Relaxed structures from a DFT study of Ta on Mo's site in free-standing monolayer 2H-MoTe2

They can include metastable forms and reference structures, such as a clean host or a free molecule. Learned potentials proposed many of the starting structures, and made any amorphous part.

A slab (Mo35TaTe72, charge +2, net moment 1 μB), relaxed in r2SCAN+rVV10:
108
Lattice="21.2375 0 0 -10.6187 18.3922 0 0 0 20" pbc="T T F"
Te 3.542 2.042 8.215
Te 7.088 2.045 8.195
Te 10.622 2.045 8.195
Te 14.155 2.044 8.196
Te 17.699 2.045 8.214
Te 0.003 2.086 8.208
Te -1.772 5.132 8.177
Te 1.776 5.133 8.176
Te 5.312 5.111 8.207
Te 8.852 5.109 8.205
Te 12.391 5.11 8.205
Te 15.931 5.111 8.206
Te -3.541 8.179 8.202
Te 0.004 8.174 8.214
Te 3.545 8.177 8.2
Te 7.084 8.177 8.199
Te 10.622 8.173 8.197
Te 14.159 8.177 8.198
Te -5.301 11.237 8.194
Te -1.766 11.242 8.199
Te 1.772 11.243 8.199
Te 5.308 11.236 8.196
Te 8.852 11.235 8.202
Te 12.391 11.237 8.204
Te -7.074 14.299 8.216
Te -3.532 14.302 8.2
Te 0.004 14.302 8.196
Te 3.539 14.301 8.199
Te 7.08 14.299 8.215
Te 10.622 14.301 8.188
Te -8.806 17.351 8.169
Te -5.285 17.368 8.187
Te -1.764 17.369 8.207
Te 1.77 17.37 8.206
Te 5.292 17.368 8.189
Te 8.813 17.351 8.171
Mo 7.079 0.008 10
Mo 10.621 0.01 10
Mo 14.164 0.005 10
Mo -1.792 3.135 10
Mo 1.797 3.136 10
Mo 5.325 3.059 10
Mo 8.855 3.057 10
Mo 12.388 3.061 10
Mo 15.917 3.062 10
Mo -3.524 6.133 10
Mo 0.002 6.107 10
Mo 3.529 6.132 10
Mo 7.082 6.14 10
Mo 10.621 6.136 10
Mo 14.163 6.138 10
Mo -5.311 9.2 10
Mo -1.775 9.203 10
Mo 1.783 9.205 10
Mo 5.314 9.197 10
Mo 8.856 9.19 10
Mo 12.388 9.191 10
Mo -7.065 12.242 10
Mo 7.075 12.244 10
Mo -3.537 12.26 10
Mo 0.002 12.264 10
Mo 3.543 12.258 10
Mo 10.619 12.27 10
Mo -5.291 15.34 10
Mo -1.76 15.317 10
Mo 1.768 15.319 10
Mo 5.297 15.337 10
Mo 8.874 15.318 10
Mo 12.37 15.32 10
Mo -7.04 18.365 10
Mo 7.048 18.371 10
Ta 10.624 18.35 10
Te 3.542 2.042 11.785
Te 7.088 2.045 11.805
Te 10.622 2.045 11.805
Te 14.155 2.044 11.804
Te 17.699 2.045 11.786
Te 0.003 2.086 11.793
Te -1.772 5.132 11.823
Te 1.776 5.133 11.824
Te 5.312 5.111 11.793
Te 8.852 5.109 11.795
Te 12.391 5.11 11.795
Te 15.931 5.111 11.794
Te -3.541 8.179 11.798
Te 0.004 8.174 11.786
Te 3.545 8.178 11.8
Te 7.084 8.177 11.801
Te 10.622 8.173 11.803
Te 14.159 8.177 11.801
Te -5.301 11.237 11.806
Te -1.766 11.242 11.8
Te 1.772 11.243 11.801
Te 5.308 11.236 11.804
Te 8.852 11.235 11.798
Te 12.391 11.237 11.796
Te -7.074 14.299 11.784
Te -3.532 14.302 11.8
Te 0.004 14.302 11.804
Te 3.538 14.301 11.8
Te 7.08 14.299 11.785
Te 10.622 14.301 11.812
Te -8.806 17.351 11.831
Te -5.285 17.368 11.813
Te -1.764 17.369 11.793
Te 1.77 17.37 11.794
Te 5.292 17.368 11.811
Te 8.813 17.351 11.829

A slab (Mo35TaTe72, charge +2, net moment 3 μB), relaxed in r2SCAN+rVV10:
108
Lattice="21.2375 0 0 -10.6187 18.3922 0 0 0 20" pbc="T T F"
Te 3.539 2.043 8.178
Te 7.079 2.046 8.209
Te 10.619 2.046 8.193
Te 14.154 2.046 8.208
Te 17.699 2.048 8.214
Te 0.003 2.106 8.194
Te -1.777 5.143 8.171
Te 1.78 5.126 8.203
Te 5.311 5.108 8.208
Te 8.851 5.111 8.205
Te 12.39 5.111 8.201
Te 15.927 5.115 8.198
Te -3.541 8.177 8.206
Te 0.005 8.179 8.208
Te 3.545 8.184 8.199
Te 7.081 8.174 8.191
Te 10.621 8.174 8.203
Te 14.156 8.173 8.197
Te -5.308 11.238 8.208
Te -1.767 11.241 8.198
Te 1.769 11.243 8.195
Te 5.31 11.233 8.201
Te 8.849 11.238 8.211
Te 12.393 11.239 8.198
Te -7.056 14.284 8.172
Te -3.533 14.308 8.208
Te 0.003 14.304 8.198
Te 3.54 14.305 8.217
Te 7.058 14.285 8.174
Te 10.623 14.305 8.206
Te -8.79 17.338 8.188
Te 8.804 17.343 8.221
Te -5.289 17.371 8.202
Te -1.759 17.371 8.198
Te 1.765 17.376 8.201
Te 5.279 17.362 8.171
Ta 0.045 0.015 10
Mo 3.583 0.026 10
Mo 10.619 0.012 10
Mo 1.814 3.088 10
Mo 5.285 3.051 10
Mo 8.859 3.062 10
Mo 12.377 3.066 10
Mo 15.926 3.078 10
Mo -1.788 3.152 10
Mo -3.533 6.123 10
Mo -0.015 6.123 10
Mo 3.545 6.147 10
Mo 7.081 6.143 10
Mo 10.624 6.132 10
Mo 14.162 6.134 10
Mo -1.767 9.203 10
Mo 1.778 9.208 10
Mo 5.321 9.19 10
Mo 8.841 9.186 10
Mo 12.394 9.202 10
Mo 15.92 9.19 10
Mo 3.538 12.247 10
Mo -7.085 12.276 10
Mo -3.531 12.262 10
Mo 0.002 12.261 10
Mo 7.07 12.275 10
Mo 10.631 12.263 10
Mo -8.792 15.264 10
Mo -5.325 15.319 10
Mo -1.757 15.332 10
Mo 1.758 15.336 10
Mo 5.332 15.342 10
Mo 8.801 15.256 10
Mo -3.523 18.388 10
Mo 3.547 18.381 10
Mo 6.99 18.375 10
Te 3.54 2.043 11.822
Te 7.08 2.046 11.792
Te 10.619 2.046 11.807
Te 14.154 2.046 11.792
Te 17.699 2.048 11.786
Te 0.003 2.106 11.806
Te -1.778 5.143 11.829
Te 1.78 5.127 11.797
Te 5.311 5.108 11.792
Te 8.851 5.111 11.795
Te 12.39 5.111 11.799
Te 15.927 5.115 11.802
Te -3.541 8.178 11.794
Te 0.005 8.179 11.792
Te 3.545 8.184 11.801
Te 7.081 8.174 11.809
Te 10.621 8.174 11.797
Te 14.156 8.174 11.803
Te -5.308 11.238 11.791
Te -1.767 11.241 11.802
Te 1.769 11.243 11.804
Te 5.31 11.233 11.798
Te 8.849 11.238 11.789
Te 12.393 11.238 11.802
Te -7.056 14.284 11.828
Te -3.533 14.308 11.792
Te 0.003 14.303 11.802
Te 3.54 14.305 11.783
Te 7.058 14.285 11.826
Te 10.623 14.305 11.794
Te -8.79 17.338 11.812
Te 8.804 17.343 11.779
Te -5.289 17.371 11.798
Te -1.759 17.371 11.802
Te 1.765 17.376 11.799
Te 5.279 17.362 11.829

A slab (Mo35TaTe72, charge +2, net moment 1 μB), relaxed in r2SCAN+rVV10:
108
Lattice="21.2375 0 0 -10.6187 18.3922 0 0 0 20" pbc="T T F"
Te -8.806 17.348 8.147
Te 3.55 2.043 8.193
Te 7.09 2.046 8.198
Te 10.621 2.044 8.197
Te 14.161 2.043 8.199
Te 17.707 2.04 8.223
Te 0.005 2.085 8.199
Te -1.771 5.136 8.17
Te 1.779 5.121 8.204
Te 5.315 5.11 8.208
Te 8.855 5.11 8.198
Te 12.393 5.108 8.208
Te 15.932 5.11 8.199
Te -3.538 8.175 8.208
Te 0.006 8.177 8.207
Te 3.545 8.181 8.193
Te 7.083 8.174 8.202
Te 10.623 8.172 8.198
Te 14.161 8.175 8.197
Te -5.301 11.237 8.199
Te -1.766 11.242 8.197
Te 1.772 11.24 8.202
Te 5.308 11.234 8.193
Te 8.853 11.237 8.208
Te 12.394 11.232 8.198
Te -7.076 14.296 8.213
Te -3.531 14.302 8.195
Te 0.001 14.303 8.197
Te 3.542 14.302 8.207
Te 7.075 14.294 8.203
Te 10.626 14.299 8.194
Te 8.818 17.349 8.199
Te -5.298 17.375 8.213
Te -1.762 17.367 8.199
Te 1.772 17.371 8.208
Te 5.287 17.361 8.17
Mo 3.532 0.009 10
Mo 7.101 0.009 10
Mo 10.618 0.006 10
Mo -1.769 3.146 10
Mo 1.81 3.081 10
Mo 5.316 3.054 10
Mo 8.856 3.069 10
Mo 12.39 3.055 10
Mo 15.922 3.071 10
Mo -3.526 6.118 10
Mo -0.014 6.123 10
Mo 3.544 6.15 10
Mo 7.09 6.131 10
Mo 10.618 6.133 10
Mo 14.17 6.138 10
Mo -1.765 9.206 10
Mo 1.782 9.197 10
Mo 5.309 9.198 10
Mo 8.856 9.19 10
Mo 12.391 9.191 10
Mo 15.924 9.197 10
Mo 14.163 12.242 10
Mo -3.532 12.263 10
Mo 0 12.263 10
Mo 3.547 12.253 10
Mo 7.067 12.251 10
Mo 10.634 12.264 10
Mo -5.292 15.319 10
Mo -1.765 15.323 10
Mo 1.766 15.321 10
Mo 5.311 15.347 10
Mo 8.856 15.287 10
Mo 12.38 15.333 10
Ta -10.562 18.362 10
Mo 3.559 18.39 10
Mo 7.011 18.355 10
Te 3.55 2.043 11.806
Te 7.09 2.046 11.802
Te 10.621 2.044 11.803
Te 14.161 2.043 11.801
Te 17.707 2.041 11.777
Te 0.005 2.085 11.802
Te -1.771 5.137 11.829
Te 1.779 5.121 11.796
Te 5.315 5.11 11.792
Te 8.855 5.11 11.802
Te 12.393 5.108 11.792
Te 15.932 5.111 11.801
Te -3.538 8.175 11.792
Te 0.006 8.177 11.793
Te 3.545 8.181 11.807
Te 7.083 8.174 11.798
Te 10.623 8.172 11.802
Te 14.161 8.175 11.803
Te -5.301 11.237 11.801
Te -1.766 11.242 11.802
Te 1.772 11.24 11.798
Te 5.308 11.234 11.807
Te 8.853 11.237 11.792
Te 12.394 11.232 11.802
Te -7.075 14.296 11.787
Te -3.531 14.302 11.804
Te 0.001 14.303 11.802
Te 3.542 14.302 11.793
Te 7.075 14.294 11.797
Te 10.626 14.299 11.806
Te 8.818 17.349 11.801
Te -5.298 17.375 11.787
Te -1.762 17.367 11.801
Te 1.772 17.372 11.792
Te 5.287 17.361 11.83
Te -8.806 17.348 11.853

A slab (Mo35TaTe72, net moment 1 μB), relaxed in r2SCAN+rVV10:
108
Lattice="21.2375 0 0 -10.6187 18.3922 0 0 0 20" pbc="T T F"
Te 3.544 2.041 8.202
Te 7.085 2.042 8.2
Te 10.618 2.042 8.2
Te 14.158 2.041 8.201
Te 17.705 2.04 8.226
Te 0.003 2.083 8.196
Te -1.771 5.132 8.177
Te 1.777 5.12 8.203
Te 5.311 5.108 8.208
Te 8.851 5.109 8.201
Te 12.391 5.107 8.207
Te 15.93 5.11 8.201
Te -3.538 8.176 8.206
Te 0.004 8.176 8.206
Te 3.544 8.18 8.196
Te 7.081 8.174 8.204
Te 10.619 8.173 8.201
Te 14.159 8.176 8.2
Te -5.304 11.238 8.2
Te -1.767 11.241 8.198
Te 1.772 11.239 8.203
Te 5.307 11.235 8.198
Te 8.85 11.239 8.209
Te 12.392 11.235 8.201
Te -7.076 14.297 8.21
Te -3.534 14.302 8.199
Te 0.001 14.302 8.199
Te 3.541 14.302 8.207
Te 7.073 14.294 8.206
Te 10.623 14.301 8.204
Te -8.81 17.347 8.159
Te 8.817 17.349 8.197
Te -5.301 17.371 8.209
Te -1.765 17.367 8.2
Te 1.77 17.368 8.207
Te 5.289 17.36 8.18
Mo 3.542 0 9.999
Mo 7.093 0.002 9.997
Mo 10.618 0.001 9.997
Mo -1.769 3.136 9.998
Mo 1.797 3.086 9.998
Mo 5.316 3.056 9.997
Mo 8.852 3.067 9.996
Mo 12.388 3.056 9.997
Mo 15.919 3.071 9.998
Mo -3.531 6.124 9.997
Mo -0.011 6.126 9.997
Mo 3.541 6.148 9.997
Mo 7.084 6.13 9.997
Mo 10.619 6.131 9.997
Mo 14.165 6.136 9.996
Mo -5.31 9.196 9.996
Mo -1.766 9.203 9.996
Mo 1.778 9.196 9.997
Mo 5.308 9.197 9.998
Mo 8.852 9.192 9.998
Mo 12.389 9.192 9.997
Mo -7.073 12.248 9.998
Mo -3.534 12.26 9.996
Mo 0.001 12.261 9.996
Mo 3.544 12.255 9.998
Mo 7.065 12.252 10
Mo 10.629 12.26 10
Mo -8.848 15.323 10
Mo -5.296 15.32 9.998
Mo -1.766 15.323 9.996
Mo 1.766 15.32 9.997
Mo 5.307 15.339 10
Mo 8.846 15.294 10.001
Ta -10.579 18.37 10.001
Mo 3.55 18.388 9.998
Mo 7.02 18.358 10
Te 3.545 2.042 11.794
Te 7.086 2.042 11.794
Te 10.618 2.042 11.793
Te 14.158 2.042 11.794
Te 17.705 2.041 11.772
Te 0.003 2.085 11.803
Te -1.772 5.134 11.817
Te 1.777 5.121 11.792
Te 5.311 5.108 11.787
Te 8.851 5.109 11.793
Te 12.391 5.107 11.786
Te 15.93 5.111 11.793
Te -3.538 8.176 11.787
Te 0.003 8.177 11.787
Te 3.543 8.18 11.798
Te 7.081 8.173 11.792
Te 10.62 8.172 11.794
Te 14.16 8.175 11.793
Te -5.303 11.237 11.793
Te -1.767 11.241 11.794
Te 1.771 11.239 11.791
Te 5.306 11.234 11.8
Te 8.85 11.238 11.79
Te 12.393 11.234 11.795
Te -7.074 14.296 11.787
Te -3.533 14.302 11.795
Te 0 14.302 11.794
Te 3.539 14.301 11.79
Te 7.073 14.294 11.795
Te 10.623 14.301 11.797
Te -8.808 17.347 11.841
Te 8.816 17.349 11.804
Te -5.3 17.371 11.786
Te -1.765 17.367 11.793
Te 1.769 17.369 11.788
Te 5.287 17.361 11.819

A slab (Mo35TaTe72, charge +1, net moment 2 μB), relaxed in r2SCAN+rVV10:
108
Lattice="21.2375 0 0 -10.6187 18.3922 0 0 0 20" pbc="T T F"
Te 3.543 2.042 8.207
Te 7.085 2.045 8.204
Te 10.62 2.045 8.199
Te 14.158 2.043 8.202
Te 17.701 2.045 8.219
Te 0.003 2.086 8.188
Te -1.772 5.13 8.185
Te 1.776 5.123 8.2
Te 5.313 5.113 8.205
Te 8.851 5.109 8.202
Te 12.391 5.11 8.208
Te 15.93 5.113 8.202
Te -3.539 8.179 8.207
Te 0.004 8.178 8.207
Te 3.543 8.18 8.2
Te 7.081 8.175 8.201
Te 10.621 8.175 8.205
Te 14.16 8.175 8.197
Te -5.303 11.238 8.203
Te -1.765 11.242 8.199
Te 1.769 11.242 8.202
Te 5.309 11.237 8.203
Te 8.849 11.239 8.204
Te 12.392 11.237 8.203
Te -7.067 14.293 8.197
Te -3.534 14.304 8.206
Te 0.002 14.303 8.2
Te 3.54 14.304 8.209
Te 7.069 14.294 8.193
Te 10.624 14.306 8.212
Te -8.806 17.347 8.168
Te 8.816 17.35 8.196
Te -5.294 17.37 8.202
Te -1.763 17.369 8.201
Te 1.768 17.371 8.207
Te 5.291 17.364 8.184
Mo 7.092 -0.001 10
Mo 10.617 0.006 10
Mo -1.773 3.12 10
Mo 1.788 3.092 10
Mo 5.314 3.067 10
Mo 8.856 3.066 10
Mo 12.388 3.059 10
Mo 15.92 3.072 10
Mo -3.532 6.13 10
Mo -0.006 6.128 10
Mo 3.542 6.142 10
Mo 7.084 6.135 10
Mo 10.617 6.132 10
Mo 14.165 6.139 10
Mo -1.767 9.205 10
Mo 1.777 9.202 10
Mo 5.311 9.195 10
Mo 8.847 9.196 10
Mo 12.397 9.194 10
Mo 15.922 9.195 10
Mo -7.072 12.257 10
Mo -3.531 12.258 10
Mo 0 12.263 10
Mo 3.539 12.255 10
Mo 7.075 12.262 10
Mo 10.622 12.255 10
Mo -8.822 15.314 10
Mo -5.308 15.324 10
Mo -1.761 15.326 10
Mo 1.765 15.325 10
Mo 5.315 15.336 10
Mo 8.824 15.292 10
Ta -10.588 18.384 10
Mo -7.06 18.387 10
Mo 3.547 18.388 10
Mo 7.025 18.373 10
Te 3.543 2.043 11.793
Te 7.085 2.045 11.796
Te 10.62 2.045 11.801
Te 14.158 2.043 11.798
Te 17.701 2.045 11.781
Te 0.002 2.086 11.812
Te -1.772 5.13 11.815
Te 1.776 5.123 11.8
Te 5.313 5.112 11.795
Te 8.851 5.109 11.798
Te 12.391 5.11 11.792
Te 15.93 5.113 11.798
Te -3.539 8.179 11.793
Te 0.004 8.178 11.793
Te 3.543 8.179 11.8
Te 7.081 8.175 11.799
Te 10.621 8.175 11.795
Te 14.16 8.175 11.802
Te -5.303 11.237 11.797
Te -1.766 11.241 11.801
Te 1.769 11.242 11.799
Te 5.309 11.237 11.798
Te 8.849 11.239 11.796
Te 12.392 11.237 11.797
Te -7.067 14.293 11.803
Te -3.534 14.304 11.794
Te 0.002 14.303 11.801
Te 3.54 14.304 11.792
Te 7.069 14.294 11.807
Te 10.624 14.306 11.788
Te -8.806 17.347 11.832
Te 8.816 17.35 11.805
Te -5.294 17.37 11.797
Te -1.763 17.369 11.799
Te 1.768 17.371 11.793
Te 5.291 17.364 11.816

A slab (Mo35TaTe72, charge +1), relaxed in r2SCAN+rVV10:
108
Lattice="21.2375 0 0 -10.6187 18.3922 0 0 0 20" pbc="T T F"
Te -8.81 17.347 8.15
Te 3.553 2.042 8.194
Te 7.092 2.042 8.198
Te 10.621 2.04 8.198
Te 14.162 2.04 8.197
Te 17.712 2.035 8.222
Te 0.006 2.081 8.196
Te -1.769 5.134 8.172
Te 1.781 5.116 8.208
Te 5.315 5.105 8.208
Te 8.856 5.108 8.197
Te 12.395 5.104 8.205
Te 15.933 5.106 8.198
Te -3.535 8.173 8.206
Te 0.005 8.175 8.204
Te 3.547 8.179 8.192
Te 7.084 8.171 8.205
Te 10.622 8.168 8.197
Te 14.161 8.174 8.198
Te -5.303 11.236 8.199
Te -1.766 11.242 8.197
Te 1.775 11.237 8.205
Te 5.309 11.231 8.193
Te 8.854 11.236 8.208
Te 12.395 11.229 8.199
Te -7.078 14.296 8.217
Te -3.531 14.3 8.195
Te 0 14.3 8.197
Te 3.542 14.3 8.203
Te 7.079 14.291 8.211
Te 10.627 14.293 8.194
Te 8.819 17.347 8.196
Te -5.301 17.373 8.216
Te -1.763 17.365 8.198
Te 1.774 17.366 8.207
Te 5.289 17.357 8.174
Mo 3.526 0.009 10
Mo 7.098 0.006 9.998
Mo 10.622 -0.002 9.997
Mo 5.32 3.049 9.999
Mo -1.766 3.139 9.997
Mo 1.81 3.071 9.999
Mo 8.856 3.069 9.997
Mo 12.391 3.052 9.996
Mo 15.927 3.065 9.996
Mo -3.528 6.118 9.996
Mo -0.013 6.124 9.997
Mo 7.089 6.124 9.998
Mo 10.622 6.128 9.997
Mo 14.17 6.134 9.996
Mo 3.548 6.151 9.998
Mo -5.307 9.194 9.997
Mo -1.763 9.205 9.997
Mo 1.779 9.189 9.998
Mo 5.309 9.196 9.998
Mo 8.86 9.19 9.999
Mo 12.387 9.187 9.998
Mo 7.066 12.242 10
Mo 14.163 12.241 9.999
Mo -3.535 12.26 9.998
Mo 0.001 12.26 9.997
Mo 3.551 12.257 9.998
Mo 10.636 12.26 10
Mo -5.287 15.314 9.999
Mo -1.766 15.323 9.998
Mo 1.766 15.315 9.997
Mo 5.306 15.34 9.999
Mo 8.868 15.291 10
Mo 12.372 15.333 10.001
Ta -10.569 18.362 10
Mo 3.557 18.389 9.997
Mo 7.02 18.351 9.998
Te 3.553 2.043 11.804
Te 7.093 2.043 11.798
Te 10.622 2.04 11.795
Te 14.162 2.041 11.795
Te 17.71 2.037 11.772
Te 0.005 2.082 11.8
Te -1.77 5.135 11.821
Te 1.78 5.118 11.789
Te 5.315 5.106 11.788
Te 8.857 5.108 11.797
Te 12.396 5.104 11.786
Te 15.933 5.107 11.794
Te -3.535 8.173 11.787
Te 0.004 8.175 11.791
Te 3.546 8.179 11.804
Te 7.084 8.17 11.791
Te 10.623 8.166 11.798
Te 14.162 8.172 11.795
Te -5.301 11.234 11.797
Te -1.766 11.241 11.797
Te 1.774 11.237 11.79
Te 5.308 11.231 11.805
Te 8.854 11.234 11.791
Te 12.396 11.227 11.799
Te -7.077 14.296 11.782
Te -3.529 14.299 11.801
Te 0 14.3 11.797
Te 3.541 14.3 11.793
Te 7.078 14.291 11.788
Te 10.626 14.293 11.807
Te 8.818 17.348 11.803
Te -5.3 17.373 11.782
Te -1.761 17.366 11.796
Te 1.774 17.366 11.787
Te 5.287 17.358 11.822
Te -8.81 17.348 11.85

A slab (Mo35TaTe72, charge +1, net moment 2 μB), relaxed in HSE06:
108
Lattice="21.0747 0 0 -10.5374 18.2512 0 0 0 20" pbc="T T F"
Te 3.517 2.022 8.217
Te 7.03 2.029 8.212
Te 10.536 2.03 8.204
Te 14.044 2.025 8.207
Te 17.559 2.032 8.238
Te 0.002 2.08 8.207
Te -1.761 5.103 8.174
Te 1.76 5.087 8.206
Te 5.269 5.074 8.213
Te 8.781 5.069 8.209
Te 12.293 5.07 8.219
Te 15.805 5.076 8.208
Te -3.517 8.116 8.22
Te 0.003 8.115 8.217
Te 3.514 8.117 8.205
Te 7.024 8.111 8.21
Te 10.537 8.111 8.212
Te 14.048 8.111 8.201
Te -5.264 11.15 8.208
Te 5.266 11.149 8.209
Te 12.294 11.148 8.214
Te -1.753 11.154 8.204
Te 1.753 11.155 8.21
Te 8.777 11.151 8.21
Te -7.014 14.182 8.206
Te -3.509 14.194 8.217
Te 0.001 14.193 8.205
Te 3.511 14.193 8.217
Te 7.01 14.182 8.199
Te 10.545 14.194 8.218
Te -8.724 17.204 8.15
Te -5.253 17.238 8.209
Te -1.75 17.235 8.207
Te 1.751 17.24 8.218
Te 5.237 17.225 8.174
Te 8.739 17.21 8.215
Mo 10.529 0.011 10
Mo 5.273 3.043 10
Mo 8.789 3.041 10
Mo 12.29 3.029 10
Mo -1.764 3.138 10
Mo 1.784 3.077 10
Mo 15.782 3.055 10
Mo -3.501 6.074 10
Mo -0.016 6.075 10
Mo 3.51 6.097 10
Mo 7.029 6.085 10
Mo 10.529 6.085 10
Mo 14.058 6.095 10
Mo -1.754 9.135 10
Mo 1.766 9.13 10
Mo 5.267 9.124 10
Mo 8.778 9.126 10
Mo 12.302 9.118 10
Mo 15.789 9.126 10
Mo -7.016 12.161 10
Mo -3.505 12.158 10
Mo -0.006 12.17 10
Mo 3.511 12.16 10
Mo 7.018 12.169 10
Mo 10.534 12.162 10
Mo -8.757 15.2 10
Mo -5.273 15.212 10
Mo -1.745 15.209 10
Mo 1.75 15.206 10
Mo 5.272 15.226 10
Mo 8.755 15.158 10
Ta -10.466 18.22 10
Mo -7.01 18.236 10
Mo -3.499 18.249 10
Mo 3.526 18.245 10
Mo 6.934 18.213 10
Te 3.517 2.022 11.783
Te 7.031 2.029 11.788
Te 10.536 2.03 11.796
Te 14.044 2.025 11.793
Te 17.559 2.032 11.761
Te 0.002 2.08 11.793
Te -1.761 5.104 11.826
Te 1.761 5.087 11.794
Te 5.269 5.074 11.787
Te 8.781 5.069 11.791
Te 12.293 5.07 11.78
Te 15.805 5.076 11.792
Te -3.517 8.116 11.78
Te 0.003 8.115 11.783
Te 3.514 8.117 11.794
Te 7.024 8.111 11.79
Te 10.537 8.111 11.788
Te 14.048 8.111 11.799
Te -5.264 11.15 11.792
Te 5.266 11.149 11.79
Te 12.294 11.148 11.786
Te -1.753 11.154 11.796
Te 1.753 11.155 11.79
Te 8.776 11.151 11.79
Te -7.014 14.182 11.794
Te -3.509 14.194 11.782
Te 0.001 14.193 11.794
Te 3.511 14.193 11.782
Te 7.01 14.182 11.8
Te 10.544 14.194 11.781
Te -8.724 17.204 11.85
Te -5.253 17.238 11.791
Te -1.75 17.235 11.793
Te 1.751 17.24 11.782
Te 5.237 17.225 11.826
Te 8.739 17.21 11.784

A slab (Mo35TaTe72, charge +1), relaxed in HSE06:
108
Lattice="21.0747 0 0 -10.5374 18.2512 0 0 0 20" pbc="T T F"
Te -8.739 17.212 8.121
Te 3.528 2.027 8.196
Te 7.036 2.034 8.206
Te 10.534 2.03 8.207
Te 14.047 2.027 8.207
Te 17.571 2.024 8.244
Te 0.008 2.076 8.218
Te -1.761 5.107 8.168
Te 1.765 5.084 8.22
Te 5.272 5.071 8.219
Te 8.784 5.074 8.206
Te 12.295 5.069 8.219
Te 15.806 5.073 8.208
Te -3.514 8.113 8.221
Te 0.001 8.116 8.217
Te 3.516 8.121 8.2
Te 7.025 8.111 8.214
Te 10.536 8.107 8.206
Te 14.046 8.114 8.207
Te 5.262 11.146 8.199
Te 8.782 11.149 8.219
Te 12.295 11.14 8.206
Te -5.267 11.152 8.209
Te -1.758 11.16 8.207
Te 1.755 11.154 8.215
Te -7.036 14.19 8.23
Te -3.513 14.196 8.206
Te -0.006 14.195 8.207
Te 3.511 14.193 8.217
Te 7.018 14.182 8.219
Te 10.546 14.181 8.194
Te -5.27 17.249 8.23
Te -1.755 17.237 8.209
Te 1.755 17.239 8.221
Te 5.235 17.224 8.167
Te 8.744 17.206 8.216
Mo 3.471 0.019 10
Mo 7.041 0.015 10
Mo 10.532 0.008 10
Mo 14.076 -0.001 10
Mo 1.813 3.047 10
Mo 5.272 3.026 10
Mo 12.292 3.028 10
Mo -1.748 3.148 10
Mo 8.785 3.052 10
Mo 15.79 3.051 10
Mo -3.498 6.063 10
Mo -0.028 6.074 10
Mo 3.516 6.112 10
Mo 7.034 6.082 10
Mo 10.534 6.085 10
Mo 14.061 6.092 10
Mo -1.754 9.138 10
Mo 1.766 9.122 10
Mo 5.263 9.129 10
Mo 8.788 9.119 10
Mo 12.287 9.117 10
Mo 15.797 9.126 10
Mo 14.046 12.145 10
Mo -3.513 12.171 10
Mo -0.006 12.171 10
Mo 3.521 12.162 10
Mo 7.003 12.15 9.999
Mo 10.554 12.172 10
Mo -5.26 15.205 10
Mo -1.759 15.208 10
Mo 1.747 15.202 10
Mo 5.264 15.24 10
Mo 8.808 15.157 9.999
Mo 12.256 15.234 10
Ta -10.44 18.194 10
Mo 6.938 18.192 10
Te 3.528 2.027 11.804
Te 7.036 2.034 11.794
Te 10.534 2.03 11.793
Te 14.047 2.027 11.793
Te 17.571 2.023 11.756
Te 0.008 2.076 11.783
Te -1.761 5.107 11.833
Te 1.765 5.084 11.781
Te 5.272 5.071 11.781
Te 8.784 5.074 11.794
Te 12.295 5.069 11.78
Te 15.806 5.073 11.792
Te -3.515 8.113 11.779
Te 0.001 8.116 11.783
Te 3.516 8.122 11.8
Te 7.026 8.111 11.786
Te 10.536 8.107 11.794
Te 14.046 8.114 11.793
Te 5.263 11.146 11.8
Te 8.782 11.149 11.78
Te 12.295 11.14 11.794
Te -5.267 11.152 11.791
Te -1.758 11.16 11.793
Te 1.756 11.155 11.784
Te -7.036 14.19 11.769
Te -3.512 14.196 11.794
Te -0.006 14.195 11.793
Te 3.511 14.193 11.782
Te 7.018 14.182 11.779
Te 10.546 14.182 11.805
Te -5.27 17.249 11.77
Te -1.755 17.237 11.791
Te 1.755 17.239 11.778
Te 5.235 17.224 11.832
Te 8.744 17.206 11.783
Te -8.739 17.212 11.879
